Relaxed structures: Si0.96875Ge0.03125/Si0.625Ge0.375 on Si(001)

Each layer is strained to the substrate's lattice, and an alloy is one quasirandom cell.

A superlattice of the two layers (Ge17Si79), relaxed in r2SCAN:
96
Lattice="7.682 0 0 0 7.682 0 0 0 33.005" pbc="T T T"
Si 0.008 0.006 0.679
Si 3.833 0.004 0.67
Si 0.004 3.834 0.675
Si 3.837 3.836 0.666
Si 1.924 0.006 2.034
Si 5.759 0.001 2.026
Si 1.924 3.834 2.034
Si 5.758 3.84 2.025
Si 1.922 1.917 3.395
Si 5.76 1.921 3.391
Si 1.922 5.765 3.385
Si 5.761 5.761 3.389
Si 0.004 5.765 4.748
Si 3.838 5.765 4.749
Si 0.002 1.917 4.751
Si 3.839 1.917 4.753
Si 0.023 3.842 6.097
Si 3.818 3.842 6.098
Si 0 7.681 6.118
Si 3.841 7.681 6.119
Si 1.921 0 7.48
Si 5.762 0 7.482
Si 1.921 3.841 7.479
Ge 5.762 3.841 7.48
Si 1.922 1.92 8.842
Si 1.922 5.762 8.842
Si 5.761 1.897 8.863
Si 5.761 5.785 8.862
Si 0.004 1.917 10.209
Si 3.838 1.917 10.212
Si 0.003 5.765 10.208
Si 3.838 5.765 10.212
Si 3.838 -0.001 11.576
Si 0 3.842 11.565
Si 3.842 3.842 11.57
Si 0.003 7.681 11.57
Si 5.766 0 12.932
Si 1.918 3.843 12.928
Si 5.765 3.841 12.931
Si 1.917 7.681 12.929
Si 1.914 1.917 14.281
Si 5.769 1.921 14.295
Si 1.912 5.765 14.29
Si 5.771 5.761 14.295
Si 3.833 1.917 15.623
Si 3.838 5.767 15.63
Si 0.009 1.918 15.657
Si 0.004 5.764 15.667
Si 0.003 0.006 17.03
Ge 3.839 0.005 17.041
Si 0.029 3.836 17.012
Ge 3.81 3.838 17.02
Si 1.888 0.003 18.423
Si 5.794 0.022 18.413
Si 1.888 3.838 18.433
Ge 5.794 3.815 18.412
Si 1.904 1.914 19.794
Si 5.777 1.894 19.814
Si 1.903 5.768 19.784
Ge 5.778 5.787 19.823
Si 3.838 1.91 21.133
Si 0.003 1.911 21.193
Si 0.038 5.768 21.207
Si 3.803 5.77 21.152
Si 0.028 3.842 22.544
Ge 3.809 3.836 22.532
Ge 3.833 0.002 22.563
Si 0.007 7.679 22.571
Si 1.894 3.817 23.949
Ge 5.786 3.873 23.945
Si 5.786 7.653 23.947
Si 1.895 0.022 23.95
Si 1.902 1.916 25.312
Ge 5.779 1.895 25.341
Ge 1.93 5.765 25.334
Si 5.754 5.788 25.364
Ge 3.802 1.913 26.724
Si 3.857 5.772 26.731
Ge 0.041 1.914 26.787
Ge 7.665 5.77 26.792
Ge 3.811 3.866 28.147
Si 0.011 0.004 28.208
Si 0.029 3.84 28.178
Ge 3.833 7.66 28.178
Si 5.782 0.025 29.558
Ge 5.783 3.814 29.555
Si 1.901 3.851 29.578
Si 1.901 7.673 29.587
Si 1.919 1.922 30.935
Si 5.762 1.896 30.961
Si 1.914 5.761 30.953
Ge 5.768 5.787 30.964
Si 0.005 1.917 32.311
Si 3.835 1.917 32.304
Si 0.026 5.764 32.344
Si 3.815 5.764 32.328
